Relaxed structures: P4/mmm FePd(100) on Pnma YAlO3(001)

4 cells of FePd(100) on 1 of YAlO3(001), with [010] along [100]; the film is strained by −1.1% and −1.7% in the plane and +1.6% along its normal. The learned potential PET-MAD placed the film on the substrate, for up to three pairs of terminations. DFT then relaxed up to 6 Å on each side of the interface, with the rest of the substrate held and the rest of the film rigid, and the same atoms of each slab alone.

The interface (14 Al, 20 Fe, 42 O, 20 Pd and 14 Y atoms), relaxed in r2SCAN+rVV10:
110
Lattice="5.3082 0 0 0 7.3587 0 0 0 44.8" pbc="T T F"
O 1.717 0.129 6.783
O 1.718 3.551 6.781
O 0.017 5.519 7.323
Y 2.765 1.843 7.619
Y 2.428 5.521 7.589
Al 0.158 3.725 7.745
Al 0.158 7.313 7.746
O 5.098 1.84 7.816
O 3.788 3.954 8.708
O 3.788 7.083 8.71
O 1.081 3.957 9.299
O 1.083 7.078 9.297
O 2.512 1.839 9.83
Y 5.016 5.519 10.177
Al 2.664 0.001 10.263
Y 0.253 1.84 10.317
Al 2.664 3.677 10.263
O 2.791 5.518 10.688
O 4.205 0.337 11.335
O 4.205 3.342 11.334
O 1.565 0.328 11.805
O 1.565 3.351 11.805
O 0.111 5.519 12.42
Al 0 0 12.849
Y 2.93 1.84 12.788
Al 0 3.679 12.849
Y 2.378 5.519 12.91
O 5.197 1.84 13.279
O 3.752 4.001 13.916
O 3.752 7.037 13.916
O 1.098 4.001 14.367
O 1.098 7.037 14.367
O 2.543 1.84 15.004
Al 2.654 0 15.433
Al 2.654 3.679 15.433
Y 5.032 5.519 15.372
Y 0.276 1.84 15.494
O 2.765 5.519 15.863
O 4.21 0.322 16.5
O 4.21 3.357 16.5
O 1.556 0.322 16.951
O 1.556 3.357 16.951
O 0.111 5.519 17.588
Al 0 0 18.017
Y 2.93 1.84 17.956
Al 0 3.679 18.017
Y 2.378 5.519 18.078
O 5.197 1.84 18.447
O 3.743 4.005 19.06
O 3.743 7.033 19.06
O 1.102 3.99 19.549
O 1.102 7.048 19.549
O 2.541 1.839 20.19
Y 5.022 5.519 20.516
Al 2.667 0.003 20.607
Al 2.667 3.676 20.606
Y 0.289 1.84 20.674
O 2.758 5.519 21.03
O 4.259 0.233 21.57
O 4.259 3.447 21.57
O 1.622 0.294 22.199
O 1.623 3.386 22.199
O 0.183 5.519 22.823
Al 5.271 0.026 23.075
Al 5.271 3.653 23.075
Y 2.452 5.519 23.244
Y 2.879 1.84 23.384
O 5.176 1.839 23.411
O 3.765 3.883 24.206
O 3.764 7.155 24.205
Fe 0.033 3.709 25.772
Fe 0.034 7.329 25.771
Fe 2.654 3.72 25.855
Fe 2.656 7.318 25.853
Pd 1.334 1.839 26.965
Pd 3.98 1.839 27.036
Pd 1.325 5.52 27.02
Pd 3.988 5.52 27.137
Fe 0.003 0.018 28.405
Fe 2.653 0.009 28.438
Fe 0.004 3.661 28.403
Fe 2.653 3.67 28.436
Pd 1.327 1.84 29.773
Pd 3.985 1.84 29.789
Pd 1.326 5.519 29.776
Pd 3.985 5.519 29.816
Fe 0.006 0 31.13
Fe 2.66 0 31.13
Fe 0.006 3.679 31.13
Fe 2.66 3.679 31.13
Pd 1.333 1.84 32.501
Pd 3.987 1.84 32.501
Pd 1.333 5.519 32.501
Pd 3.987 5.519 32.501
Fe 0.006 0 33.872
Fe 2.66 0 33.872
Fe 0.006 3.679 33.872
Fe 2.66 3.679 33.872
Pd 1.333 1.84 35.243
Pd 3.987 1.84 35.243
Pd 1.333 5.519 35.243
Pd 3.987 5.519 35.243
Fe 0.006 0 36.614
Fe 2.66 0 36.614
Fe 0.006 3.679 36.614
Fe 2.66 3.679 36.614
Pd 1.333 1.84 37.985
Pd 3.987 1.84 37.985
Pd 1.333 5.519 37.985
Pd 3.987 5.519 37.985

The strained slab of P4/mmm FePd(100) alone (20 Fe and 20 Pd atoms), relaxed in r2SCAN+rVV10:
40
Lattice="5.3082 0 0 0 7.3587 0 0 0 25.6" pbc="T T F"
Fe 2.302 0.002 6.876
Fe 4.956 0.002 6.876
Fe 2.302 3.681 6.876
Fe 4.956 3.681 6.876
Pd 0.975 1.841 7.99
Pd 3.629 1.841 7.99
Pd 0.975 5.521 7.99
Pd 3.629 5.521 7.99
Fe 2.302 0.002 9.372
Fe 4.957 0.002 9.372
Fe 2.302 3.681 9.372
Fe 4.957 3.681 9.372
Pd 0.976 1.841 10.752
Pd 3.63 1.841 10.752
Pd 0.976 5.52 10.752
Pd 3.63 5.52 10.752
Fe 2.303 0.001 12.114
Fe 4.957 0.001 12.114
Fe 2.303 3.681 12.114
Fe 4.957 3.681 12.114
Pd 0.976 1.841 13.486
Pd 3.63 1.841 13.486
Pd 0.976 5.52 13.486
Pd 3.63 5.52 13.486
Fe 2.303 0.001 14.856
Fe 4.957 0.001 14.856
Fe 2.303 3.681 14.856
Fe 4.957 3.681 14.856
Pd 0.976 1.841 16.227
Pd 3.63 1.841 16.227
Pd 0.976 5.52 16.227
Pd 3.63 5.52 16.227
Fe 2.303 0.001 17.598
Fe 4.957 0.001 17.598
Fe 2.303 3.681 17.598
Fe 4.957 3.681 17.598
Pd 0.976 1.841 18.969
Pd 3.63 1.841 18.969
Pd 0.976 5.52 18.969
Pd 3.63 5.52 18.969

The interface (14 Al, 20 Fe, 42 O, 20 Pd and 14 Y atoms), relaxed in r2SCAN+rVV10:
110
Lattice="5.3082 0 0 0 7.3587 0 0 0 44.8" pbc="T T F"
O 3.392 0.106 6.66
O 1.704 3.605 6.748
O 0.145 5.619 7.26
Y 2.761 1.975 7.646
Y 2.457 5.644 7.588
Al 0.192 3.791 7.731
Al 4.95 7.308 7.688
O 5.194 1.831 7.854
O 3.8 3.99 8.617
O 3.868 6.945 9.043
O 1.193 7.127 9.074
O 1.087 3.94 9.314
O 2.57 1.857 9.874
Y 5.096 5.529 10.249
Y 0.251 1.824 10.302
Al 2.662 3.687 10.316
Al 2.661 7.352 10.321
O 2.75 5.495 10.763
O 4.232 3.365 11.342
O 4.185 0.361 11.441
O 1.52 0.319 11.786
O 1.568 3.343 11.85
O 0.111 5.519 12.468
Y 2.93 1.84 12.836
Al 0 0 12.897
Al 0 3.679 12.897
Y 2.378 5.519 12.958
O 5.197 1.84 13.326
O 3.752 4.001 13.963
O 3.752 7.037 13.963
O 1.098 4.001 14.415
O 1.098 7.037 14.415
O 2.543 1.84 15.052
Y 5.032 5.519 15.42
Al 2.654 0 15.481
Y 0.276 1.84 15.542
Al 2.654 3.679 15.481
O 2.765 5.519 15.91
O 4.21 0.322 16.547
O 4.21 3.357 16.547
O 1.556 0.322 16.999
O 1.556 3.357 16.999
O 0.111 5.519 17.636
Y 2.93 1.84 18.004
Al 0 0 18.065
Al 0 3.679 18.065
Y 2.378 5.519 18.126
O 5.197 1.84 18.494
O 3.745 4.019 19.118
O 3.768 7.037 19.161
O 1.088 3.986 19.612
O 1.104 7.023 19.555
O 2.563 1.853 20.203
Al 2.648 0.005 20.643
Y 5.029 5.516 20.605
Y 0.249 1.83 20.718
Al 2.661 3.668 20.657
O 2.736 5.509 21.093
O 4.252 3.438 21.643
O 4.141 0.229 21.832
O 1.517 0.395 22.018
O 1.607 3.364 22.278
O 0.15 5.515 22.903
Al 0.164 0.049 23.173
Al 5.245 3.625 23.171
Y 2.462 5.444 23.316
Y 2.848 1.762 23.408
O 5.148 1.815 23.531
O 3.716 3.828 24.265
O 1.562 7.252 24.427
Fe 0.041 3.686 25.872
Fe 2.644 3.691 25.938
Fe 5.294 7.334 25.918
Fe 2.713 7.313 26.001
Pd 3.988 1.839 27.138
Pd 1.341 1.86 27.145
Pd 1.337 5.471 27.183
Pd 3.999 5.499 27.192
Fe 2.656 7.35 28.546
Fe 0.008 7.356 28.519
Fe 0.004 3.653 28.554
Fe 2.67 3.663 28.579
Pd 1.331 1.823 29.906
Pd 3.987 1.817 29.904
Pd 1.33 5.508 29.912
Pd 3.988 5.515 29.915
Fe 0.003 3.666 31.248
Fe 2.658 3.666 31.248
Fe 0.003 7.345 31.248
Fe 2.658 7.345 31.248
Pd 1.331 1.826 32.619
Pd 3.985 1.826 32.619
Pd 1.331 5.505 32.619
Pd 3.985 5.505 32.619
Fe 0.003 3.666 33.99
Fe 2.658 3.666 33.99
Fe 0.003 7.345 33.99
Fe 2.658 7.345 33.99
Pd 1.331 1.826 35.361
Pd 3.985 1.826 35.361
Pd 1.331 5.505 35.361
Pd 3.985 5.505 35.361
Fe 0.003 3.666 36.732
Fe 2.658 3.666 36.732
Fe 0.003 7.345 36.732
Fe 2.658 7.345 36.732
Pd 1.331 1.826 38.103
Pd 3.985 1.826 38.103
Pd 1.331 5.505 38.103
Pd 3.985 5.505 38.103

The interface (14 Al, 20 Fe, 42 O, 20 Pd and 14 Y atoms), relaxed in r2SCAN+rVV10:
110
Lattice="5.3082 0 0 0 7.3587 0 0 0 44.8" pbc="T T F"
O 1.717 0.129 6.599
O 1.718 3.551 6.597
O 0.017 5.519 7.139
Y 2.765 1.843 7.434
Y 2.428 5.521 7.405
O 5.098 1.84 7.631
Al 0.158 3.725 7.561
Al 0.158 7.313 7.562
O 3.788 3.954 8.524
O 3.788 7.083 8.526
O 1.081 3.957 9.115
O 1.083 7.078 9.113
O 2.512 1.839 9.646
Y 5.016 5.519 9.992
Al 2.664 0.001 10.078
Y 0.253 1.84 10.133
Al 2.664 3.677 10.079
O 2.791 5.518 10.504
O 4.205 0.337 11.15
O 4.205 3.342 11.15
O 1.565 0.328 11.621
O 1.565 3.351 11.621
O 0.111 5.519 12.236
Y 2.93 1.84 12.604
Al 0 0 12.665
Al 0 3.679 12.665
Y 2.378 5.519 12.726
O 5.197 1.84 13.094
O 3.752 4.001 13.731
O 3.752 7.037 13.731
O 1.098 4.001 14.183
O 1.098 7.037 14.183
O 2.543 1.84 14.82
Al 2.654 0 15.249
Al 2.654 3.679 15.249
Y 5.032 5.519 15.188
Y 0.276 1.84 15.31
O 2.765 5.519 15.678
O 4.21 0.322 16.315
O 4.21 3.357 16.315
O 1.556 0.322 16.767
O 1.556 3.357 16.767
O 0.111 5.519 17.404
Al 0 0 17.833
Y 2.93 1.84 17.772
Al 0 3.679 17.833
Y 2.378 5.519 17.894
O 5.197 1.84 18.262
O 3.745 4.007 18.884
O 3.745 7.031 18.884
O 1.111 3.999 19.364
O 1.111 7.039 19.364
O 2.528 1.84 20.002
Al 2.67 0.015 20.442
Al 2.67 3.664 20.442
Y 5.038 5.519 20.355
Y 0.291 1.84 20.454
O 2.773 5.519 20.875
O 4.279 0.259 21.359
O 4.279 3.42 21.358
O 1.56 0.267 22.02
O 1.559 3.412 22.02
O 0.137 5.519 22.769
Al 5.154 0.061 22.91
Al 5.154 3.618 22.91
Y 2.408 5.519 23.062
O 0.12 1.84 23.431
Y 2.456 1.84 23.439
O 3.602 3.785 23.854
O 3.602 7.253 23.854
Pd 0.95 3.734 25.801
Pd 0.95 7.299 25.801
Pd 3.605 3.716 25.927
Pd 3.605 7.318 25.927
Fe 2.197 1.837 27.18
Fe 4.965 1.837 27.183
Fe 2.191 5.516 27.249
Fe 4.958 5.517 27.277
Pd 0.92 0.021 28.611
Pd 3.576 0.024 28.595
Pd 3.576 3.649 28.595
Pd 0.92 3.653 28.611
Fe 2.246 1.837 29.993
Fe 4.916 1.837 29.999
Fe 2.25 5.516 29.968
Fe 4.912 5.516 29.983
Pd 0.931 3.676 31.321
Pd 3.585 3.676 31.321
Pd 0.931 7.356 31.321
Pd 3.585 7.356 31.321
Fe 2.258 1.837 32.692
Fe 4.912 1.837 32.692
Fe 2.258 5.516 32.692
Fe 4.912 5.516 32.692
Pd 0.931 3.676 34.063
Pd 3.585 3.676 34.063
Pd 0.931 7.356 34.063
Pd 3.585 7.356 34.063
Fe 2.258 1.837 35.434
Fe 4.912 1.837 35.434
Fe 2.258 5.516 35.434
Fe 4.912 5.516 35.434
Pd 0.931 3.676 36.805
Pd 3.585 3.676 36.805
Pd 0.931 7.356 36.805
Pd 3.585 7.356 36.805
Fe 2.258 1.837 38.176
Fe 4.912 1.837 38.176
Fe 2.258 5.516 38.176
Fe 4.912 5.516 38.176

The strained slab of P4/mmm FePd(100) alone (20 Fe and 20 Pd atoms), relaxed in r2SCAN+rVV10:
40
Lattice="5.3082 0 0 0 7.3587 0 0 0 25.6" pbc="T T F"
Pd 0.99 3.673 6.705
Pd 3.644 3.673 6.705
Pd 0.99 7.352 6.705
Pd 3.644 7.352 6.705
Fe 2.317 1.833 8.042
Fe 4.971 1.833 8.042
Fe 2.317 5.512 8.042
Fe 4.971 5.512 8.042
Pd 0.99 3.673 9.407
Pd 3.644 3.673 9.407
Pd 0.99 7.352 9.407
Pd 3.644 7.352 9.407
Fe 2.317 1.833 10.786
Fe 4.971 1.833 10.786
Fe 2.317 5.512 10.786
Fe 4.971 5.512 10.786
Pd 0.99 3.672 12.114
Pd 3.644 3.672 12.114
Pd 0.99 7.352 12.114
Pd 3.644 7.352 12.114
Fe 2.317 1.833 13.486
Fe 4.971 1.833 13.486
Fe 2.317 5.512 13.486
Fe 4.971 5.512 13.486
Pd 0.99 3.672 14.856
Pd 3.644 3.672 14.856
Pd 0.99 7.352 14.856
Pd 3.644 7.352 14.856
Fe 2.317 1.833 16.227
Fe 4.971 1.833 16.227
Fe 2.317 5.512 16.227
Fe 4.971 5.512 16.227
Pd 0.99 3.672 17.598
Pd 3.644 3.672 17.598
Pd 0.99 7.352 17.598
Pd 3.644 7.352 17.598
Fe 2.317 1.833 18.969
Fe 4.971 1.833 18.969
Fe 2.317 5.512 18.969
Fe 4.971 5.512 18.969
